Relaxed surfaces of ZnCoFe4O8 (F-43m)

Miller indices refer to the conventional cell with roughly a = 8.5 Å. A slab's termination, or an adsorbate's site, needn't be the most stable one. Unless it was free, the lattice is the bulk crystal's, which may come from another functional.

A (110) slab (3 Co, 12 Fe, 24 O and 3 Zn atoms, net moment 51 μB), relaxed in r2SCAN+U:
42
Lattice="5.9771 0 0 0 8.4529 0 0 0 23.3388" pbc="T T F"
O 5.975 1.324 7.113
Fe 5.953 3.056 7.374
O 5.948 5.026 7.379
Zn 5.964 0.009 8.478
O 1.391 3.306 8.736
O 4.541 3.287 8.741
Fe 1.34 5.391 8.757
Fe 4.592 5.392 8.756
O 1.508 7.256 8.756
O 4.443 7.258 8.756
Co 2.963 2.337 9.084
O 2.971 5.315 9.954
Fe 2.977 7.395 10.047
Fe 5.96 3.133 10.24
O 5.953 5.182 10.158
O 2.986 0.942 10.315
O 5.969 1.129 10.293
Fe 1.457 0.943 11.682
Fe 4.506 0.946 11.678
O 1.392 3.069 11.67
O 4.57 3.069 11.688
Zn 2.981 4.276 11.678
Co 5.969 6.431 11.683
O 1.642 7.448 11.677
O 4.318 7.447 11.678
O 2.975 0.937 13.043
O 5.969 1.125 13.065
Fe 0.004 3.129 13.123
O 0.012 5.176 13.199
Fe 2.993 7.389 13.314
O 2.997 5.311 13.4
Co 3.008 2.329 14.278
O 1.425 3.277 14.612
O 4.574 3.305 14.63
Fe 1.377 5.383 14.601
Fe 4.628 5.387 14.605
O 1.53 7.25 14.603
O 4.461 7.252 14.603
Zn 0.01 0.004 14.88
Fe 0.015 3.05 15.99
O 0.024 5.02 15.978
O 5.974 1.319 16.243

A (110) slab with H2O added as an adsorbate (3 Co, 12 Fe, 2 H, 25 O and 3 Zn atoms, net moment 51 μB), relaxed in r2SCAN+U with the first 11 atoms held:
45
Lattice="5.9771 0 0 0 8.4529 0 0 0 23.3388" pbc="T T F"
O 5.972 1.321 5.866
Fe 5.972 3.056 6.12
O 5.975 5.023 6.121
Zn 5.973 0.001 7.229
O 1.409 3.293 7.483
O 4.556 3.294 7.478
Fe 1.361 5.386 7.501
Fe 4.608 5.386 7.5
O 1.522 7.255 7.494
O 4.446 7.254 7.493
Co 2.984 2.287 7.745
O 2.984 5.315 8.705
Fe 2.984 7.395 8.792
O 5.972 5.18 8.898
O 5.97 1.129 9.041
Fe 5.973 3.124 8.975
O 2.981 0.941 9.053
Fe 1.476 0.965 10.428
Fe 4.491 0.966 10.426
O 1.395 3.075 10.414
O 4.571 3.078 10.411
Zn 2.98 4.275 10.433
Co 5.973 6.435 10.411
O 1.644 7.453 10.435
O 4.324 7.452 10.426
O 2.981 0.954 11.783
O 5.972 1.129 11.811
Fe 5.969 3.133 11.849
O 0.01 5.196 11.947
Fe 2.992 7.405 12.034
O 2.97 5.329 12.137
Co 2.979 2.153 13.29
O 4.546 3.31 13.329
Fe 1.368 5.382 13.347
Fe 4.602 5.368 13.327
O 1.402 3.27 13.358
O 4.446 7.244 13.361
O 1.57 7.269 13.421
Zn 0.013 8.444 13.554
Fe 5.964 3.053 14.67
O 5.974 5.008 14.726
H 2.906 0.141 14.821
O 3.19 1.057 14.967
O 5.741 1.294 14.971
H 4.201 1.036 15.112

A (110) slab with H2O added as an adsorbate (3 Co, 12 Fe, 2 H, 25 O and 3 Zn atoms, net moment 51 μB), relaxed in r2SCAN+U with the first 11 atoms held:
45
Lattice="5.9771 0 0 0 8.4529 0 0 0 23.3388" pbc="T T F"
O 5.972 1.321 5.866
Fe 5.972 3.056 6.12
O 5.975 5.023 6.121
Zn 5.973 0.001 7.229
O 1.409 3.293 7.483
O 4.556 3.294 7.478
Fe 1.361 5.386 7.501
Fe 4.608 5.386 7.5
O 1.522 7.255 7.494
O 4.446 7.254 7.493
Co 2.984 2.287 7.745
O 2.985 5.316 8.697
Fe 2.986 7.396 8.79
O 5.972 5.182 8.904
O 5.975 1.133 9.035
Fe 5.974 3.132 8.978
O 2.988 0.941 9.053
Fe 1.472 0.959 10.415
Fe 4.509 0.954 10.419
O 1.406 3.078 10.417
O 4.572 3.079 10.42
Zn 2.986 4.298 10.421
Co 5.975 6.417 10.447
O 4.327 7.449 10.415
O 1.642 7.453 10.43
O 2.986 0.942 11.776
O 0.007 1.145 11.802
Fe 0.003 3.16 11.852
O 0.015 5.187 11.989
Fe 2.986 7.39 12.034
O 2.979 5.324 12.129
Co 2.988 2.297 13.067
O 4.47 7.29 13.328
O 1.415 3.29 13.375
O 4.569 3.276 13.351
Fe 1.379 5.377 13.417
Fe 4.577 5.392 13.368
O 1.561 7.264 13.402
Zn 0.024 0.027 13.574
Fe 5.971 3.033 14.703
O 5.94 4.996 14.784
O 5.972 1.299 15.007
O 3.074 5.604 15.083
H 3.086 6.579 15.089
H 3.616 5.297 15.823

A (110) slab with H2O added as an adsorbate (3 Co, 12 Fe, 2 H, 25 O and 3 Zn atoms, net moment 53 μB), relaxed in r2SCAN+U with the first 11 atoms held:
45
Lattice="5.9771 0 0 0 8.4529 0 0 0 23.3388" pbc="T T F"
O 5.972 1.321 5.866
Fe 5.972 3.056 6.12
O 5.975 5.023 6.121
Zn 5.973 0.001 7.229
O 1.409 3.293 7.483
O 4.556 3.294 7.478
Fe 1.361 5.386 7.501
Fe 4.608 5.386 7.5
O 1.522 7.255 7.494
O 4.446 7.254 7.493
Co 2.984 2.287 7.745
O 2.985 5.316 8.702
Fe 2.985 7.401 8.788
O 5.972 5.178 8.894
Fe 5.975 3.109 8.965
O 2.984 0.95 9.07
O 5.97 1.122 9.052
O 1.388 3.071 10.397
O 4.57 3.068 10.407
Zn 2.979 4.252 10.427
Co 0.01 6.437 10.397
O 1.661 7.454 10.429
O 4.344 7.469 10.421
Fe 1.49 0.972 10.451
Fe 4.479 0.986 10.452
O 5.976 1.126 11.812
Fe 5.953 3.122 11.832
O 2.97 0.963 11.854
O 0.011 5.177 11.924
Fe 3.045 7.398 12.002
O 3.048 5.327 12.095
O 1.491 3.29 13.231
Fe 4.639 5.331 13.332
Fe 1.428 5.355 13.272
O 4.537 3.266 13.409
O 1.637 7.223 13.361
O 4.509 7.227 13.379
Co 2.903 2.051 13.516
Zn 0.143 8.416 13.487
H 3.702 8.348 14.409
Fe 0.091 3.068 14.624
O 3.656 0.823 14.749
O 0.095 4.996 14.688
O 0.146 1.299 14.92
H 4.637 1.03 14.98

A (110) slab with H2O added as an adsorbate (3 Co, 12 Fe, 2 H, 25 O and 3 Zn atoms, net moment 51 μB), relaxed in r2SCAN+U with the first 11 atoms held:
45
Lattice="5.9771 0 0 0 8.4529 0 0 0 23.3388" pbc="T T F"
O 5.972 1.321 5.866
Fe 5.972 3.056 6.12
O 5.975 5.023 6.121
Zn 5.973 0.001 7.229
O 1.409 3.293 7.483
O 4.556 3.294 7.478
Fe 1.361 5.386 7.501
Fe 4.608 5.386 7.5
O 1.522 7.255 7.494
O 4.446 7.254 7.493
Co 2.984 2.287 7.745
O 2.985 5.318 8.689
Fe 2.985 7.398 8.775
O 5.97 5.181 8.909
O 5.965 1.128 9.032
Fe 5.965 3.127 8.976
O 2.987 0.935 9.054
Fe 1.462 0.973 10.407
Fe 4.502 0.955 10.436
O 1.404 3.079 10.405
O 4.567 3.07 10.414
Zn 2.99 4.295 10.417
O 1.611 7.44 10.396
O 4.321 7.436 10.449
Co 5.954 6.368 10.498
O 2.972 0.91 11.779
O 0.004 1.132 11.788
Fe 0.007 3.207 11.853
Fe 2.903 7.322 11.932
O 5.943 5.205 12.081
O 2.991 5.324 12.099
Co 2.972 2.283 13.066
O 1.372 3.22 13.339
O 4.588 3.2 13.335
O 1.565 7.28 13.349
Zn 0.142 0.094 13.542
Fe 4.505 5.241 13.521
Fe 1.433 5.365 13.542
O 4.429 7.334 13.471
H 3.898 7.596 14.236
Fe 0.003 2.99 14.726
O 5.953 4.945 14.824
O 2.982 5.104 14.796
O 5.935 1.252 15.031
H 2.994 5.517 15.663

A (110) slab with NH3 added as an adsorbate (3 Co, 12 Fe, 3 H, 1 N, 24 O and 3 Zn atoms, net moment 51 μB), relaxed in r2SCAN+U with the first 11 atoms held:
46
Lattice="5.9771 0 0 0 8.4529 0 0 0 23.3388" pbc="T T F"
O 5.972 1.321 5.866
Fe 5.972 3.056 6.12
O 5.975 5.023 6.121
Zn 5.973 0.001 7.229
O 1.409 3.293 7.483
O 4.556 3.294 7.478
Fe 1.361 5.386 7.501
Fe 4.608 5.386 7.5
O 1.522 7.255 7.494
O 4.446 7.254 7.493
Co 2.984 2.287 7.745
O 2.984 5.314 8.694
Fe 2.982 7.394 8.791
O 5.972 5.179 8.904
O 5.976 1.129 9.034
Fe 0 3.128 8.978
O 2.981 0.938 9.052
Fe 1.469 0.945 10.425
Fe 4.506 0.95 10.411
O 1.4 3.074 10.414
O 4.564 3.067 10.416
Zn 2.987 4.292 10.413
O 1.643 7.441 10.43
O 4.327 7.446 10.412
Co 5.969 6.409 10.454
O 2.991 0.93 11.778
O 5.973 1.134 11.802
Fe 5.965 3.149 11.848
O 5.936 5.169 11.987
Fe 3.02 7.38 12.042
O 2.997 5.309 12.129
Co 3.007 2.277 13.075
O 1.428 3.27 13.324
Fe 1.366 5.371 13.312
O 4.494 7.256 13.338
O 4.581 3.26 13.396
O 1.573 7.254 13.377
Fe 4.535 5.361 13.472
Zn 0.036 0.008 13.575
Fe 0.049 3.013 14.694
O 0.087 4.979 14.784
O 0.085 1.281 15.007
H 2.825 6.576 15.197
N 3.236 5.651 15.315
H 2.558 5.07 15.8
H 4.053 5.755 15.912

A (110) slab with NH3 added as an adsorbate (3 Co, 12 Fe, 3 H, 1 N, 24 O and 3 Zn atoms, net moment 51 μB), relaxed in r2SCAN+U with the first 11 atoms held:
46
Lattice="5.9771 0 0 0 8.4529 0 0 0 23.3388" pbc="T T F"
O 5.972 1.321 5.866
Fe 5.972 3.056 6.12
O 5.975 5.023 6.121
Zn 5.973 0.001 7.229
O 1.409 3.293 7.483
O 4.556 3.294 7.478
Fe 1.361 5.386 7.501
Fe 4.608 5.386 7.5
O 1.522 7.255 7.494
O 4.446 7.254 7.493
Co 2.984 2.287 7.745
O 2.984 5.316 8.698
Fe 2.984 7.398 8.79
O 5.972 5.176 8.9
O 5.97 1.134 9.037
Fe 5.972 3.131 8.991
O 2.982 0.944 9.055
Fe 1.467 0.955 10.421
Fe 4.499 0.956 10.42
O 1.397 3.072 10.435
O 4.569 3.07 10.434
Zn 2.984 4.287 10.41
Co 5.971 6.43 10.418
O 1.643 7.451 10.415
O 4.322 7.45 10.415
O 2.982 0.942 11.788
O 5.97 1.128 11.805
Fe 5.97 3.119 11.888
O 5.969 5.162 11.933
Fe 2.986 7.389 12.034
O 2.986 5.304 12.128
Co 2.987 2.295 13.087
Fe 1.361 5.378 13.323
Fe 4.61 5.376 13.336
O 1.533 7.249 13.332
O 4.433 7.247 13.339
O 1.411 3.286 13.414
O 4.556 3.291 13.421
Zn 5.972 8.425 13.59
O 0.004 5.093 14.698
Fe 5.976 3.025 14.788
O 5.971 1.246 14.978
N 0.032 3.365 16.956
H 0.002 4.36 17.147
H 5.222 2.906 17.396
H 0.868 2.964 17.363

A (110) slab with NH3 added as an adsorbate (3 Co, 12 Fe, 3 H, 1 N, 24 O and 3 Zn atoms, net moment 51 μB), relaxed in r2SCAN+U with the first 11 atoms held:
46
Lattice="5.9771 0 0 0 8.4529 0 0 0 23.3388" pbc="T T F"
O 5.972 1.321 5.866
Fe 5.972 3.056 6.12
O 5.975 5.023 6.121
Zn 5.973 0.001 7.229
O 1.409 3.293 7.483
O 4.556 3.294 7.478
Fe 1.361 5.386 7.501
Fe 4.608 5.386 7.5
O 1.522 7.255 7.494
O 4.446 7.254 7.493
Co 2.984 2.287 7.745
O 2.984 5.316 8.704
Fe 2.984 7.398 8.79
O 5.972 5.18 8.897
O 5.97 1.127 9.045
Fe 5.972 3.121 8.974
O 2.981 0.943 9.056
Fe 1.476 0.967 10.434
Fe 4.489 0.968 10.433
O 1.393 3.075 10.412
O 4.57 3.074 10.409
Zn 2.982 4.27 10.43
Co 5.971 6.436 10.408
O 1.642 7.454 10.428
O 4.322 7.454 10.426
O 2.981 0.955 11.791
O 5.97 1.129 11.819
Fe 5.967 3.13 11.848
O 5.97 5.191 11.939
Fe 2.985 7.402 12.023
O 2.982 5.33 12.127
Co 2.981 2.129 13.328
O 1.414 3.288 13.336
O 4.546 3.293 13.341
Fe 1.364 5.371 13.325
Fe 4.599 5.374 13.327
O 1.54 7.254 13.381
O 4.429 7.254 13.381
Zn 5.973 0.007 13.583
Fe 5.972 3.059 14.66
O 5.976 5.016 14.722
H 2.901 8.422 14.677
N 2.997 0.934 14.997
O 5.954 1.312 15.02
H 3.899 0.997 15.473
H 2.22 1.105 15.631

A (110) slab with NH3 added as an adsorbate (3 Co, 12 Fe, 3 H, 1 N, 24 O and 3 Zn atoms, net moment 51 μB), relaxed in r2SCAN+U with the first 11 atoms held:
46
Lattice="5.9771 0 0 0 8.4529 0 0 0 23.3388" pbc="T T F"
O 5.972 1.321 5.866
Fe 5.972 3.056 6.12
O 5.975 5.023 6.121
Zn 5.973 0.001 7.229
O 1.409 3.293 7.483
O 4.556 3.294 7.478
Fe 1.361 5.386 7.501
Fe 4.608 5.386 7.5
O 1.522 7.255 7.494
O 4.446 7.254 7.493
Co 2.984 2.287 7.745
O 2.984 5.316 8.704
Fe 2.984 7.398 8.79
O 5.972 5.18 8.897
O 5.97 1.127 9.045
Fe 5.972 3.121 8.974
O 2.981 0.943 9.056
Fe 1.476 0.968 10.433
Fe 4.49 0.968 10.433
O 1.395 3.075 10.411
O 4.572 3.075 10.411
Zn 2.983 4.271 10.429
Co 5.971 6.437 10.407
O 1.642 7.454 10.428
O 4.322 7.454 10.427
O 2.982 0.955 11.789
O 5.97 1.13 11.82
Fe 5.972 3.132 11.848
O 5.972 5.192 11.939
Fe 2.983 7.403 12.022
O 2.983 5.331 12.127
Co 2.984 2.128 13.327
O 1.418 3.29 13.339
O 4.548 3.292 13.341
Fe 1.366 5.373 13.326
Fe 4.6 5.374 13.325
O 1.539 7.256 13.38
O 4.428 7.255 13.383
Zn 5.972 0.01 13.586
Fe 5.972 3.061 14.661
O 5.973 5.018 14.721
H 2.977 8.412 14.662
N 2.983 0.925 14.993
O 5.971 1.314 15.026
H 3.833 1.038 15.543
H 2.139 1.044 15.55

A (110) slab (3 Co, 12 Fe, 24 O and 3 Zn atoms, net moment 51 μB), relaxed in r2SCAN+U with the first 11 atoms held:
42
Lattice="5.9771 0 0 0 8.4529 0 0 0 23.3388" pbc="T T F"
O 5.972 1.321 5.866
Fe 5.972 3.056 6.12
O 5.975 5.023 6.121
Zn 5.973 0.001 7.229
O 1.409 3.293 7.483
O 4.556 3.294 7.478
Fe 1.361 5.386 7.501
Fe 4.608 5.386 7.5
O 1.522 7.255 7.494
O 4.446 7.254 7.493
Co 2.984 2.287 7.745
O 2.984 5.314 8.7
Fe 2.984 7.397 8.792
O 5.972 5.18 8.9
O 5.97 1.131 9.036
Fe 5.972 3.129 8.981
O 2.982 0.942 9.055
Fe 1.466 0.953 10.421
Fe 4.5 0.954 10.421
O 1.4 3.072 10.42
O 4.567 3.072 10.421
Zn 2.983 4.287 10.42
Co 5.971 6.432 10.422
O 4.32 7.45 10.42
O 1.644 7.45 10.42
O 2.982 0.942 11.786
O 5.971 1.13 11.805
Fe 5.972 3.128 11.862
O 5.972 5.178 11.942
Fe 2.984 7.396 12.05
O 2.984 5.314 12.14
Co 2.985 2.285 13.097
Fe 1.36 5.385 13.341
Fe 4.607 5.385 13.341
O 1.521 7.254 13.346
O 4.447 7.253 13.348
O 1.409 3.291 13.359
O 4.556 3.294 13.363
Zn 5.973 0.001 13.614
Fe 5.972 3.056 14.722
O 5.974 5.023 14.72
O 5.971 1.321 14.976
